Relaxed point defects in Ca4MgN (Cmcm)

Each is one defect in a periodic cell, named by the atoms that it adds and removes. Nearby atoms may have rearranged, and its site needn't be the most stable one. Unless it was free, the lattice is the bulk crystal's, which may come from another functional.

One N vacancy (Ca32Mg8N7, net moment 1.1 μB), relaxed in r2SCAN+rVV10:
47
Lattice="-7.5935 -9.2873 0 -2.5312 9.2873 7.1851 2.5312 27.862 0" pbc="T T T"
Ca -5.062 0.056 0.043
Ca -5.047 -3.304 0.142
Ca -2.397 5.913 0.11
Ca -5.194 15.221 0.103
N -5.057 -1.67 1.796
Ca -7.557 -1.544 1.796
Mg -2.455 2.159 1.796
N -2.462 7.54 1.796
Ca -4.831 7.623 1.796
Mg -5.155 11.254 1.796
Mg -0.011 11.534 1.796
N -5.128 16.835 1.796
Ca -2.77 16.914 1.796
Mg -2.498 20.524 1.796
Ca -0.023 26.336 1.796
Ca -5.062 0.056 3.549
Ca -2.397 5.913 3.483
Ca -5.194 15.221 3.489
Ca -2.516 24.558 3.451
Ca -7.62 5.649 3.642
Ca -2.493 9.297 3.607
Ca -5.084 18.595 3.622
Ca -4.967 3.391 3.712
Ca -2.668 12.637 3.698
Ca -4.972 21.929 3.733
Ca -0.048 21.933 3.733
Ca -7.611 9.338 3.775
Ca -7.612 1.658 5.319
Mg -5.098 7.192 5.304
Mg -2.5 16.5 5.321
Ca -5.044 10.896 5.408
N -7.587 11.02 5.415
N -2.538 11.017 5.372
N -5.069 20.304 5.406
Ca 0.019 29.47 5.369
N -2.525 29.595 5.362
Mg -7.63 16.48 5.474
Ca -2.55 20.233 5.459
Mg -5.031 25.787 5.457
Ca -2.441 12.642 7.044
Ca -2.549 27.912 7.003
Ca -2.579 31.22 7.045
Ca -7.498 12.678 7.066
Ca -5.199 21.924 7.08
Ca -2.557 24.224 7.136
Ca -2.552 9.308 7.155
Ca -5.024 18.584 7.171
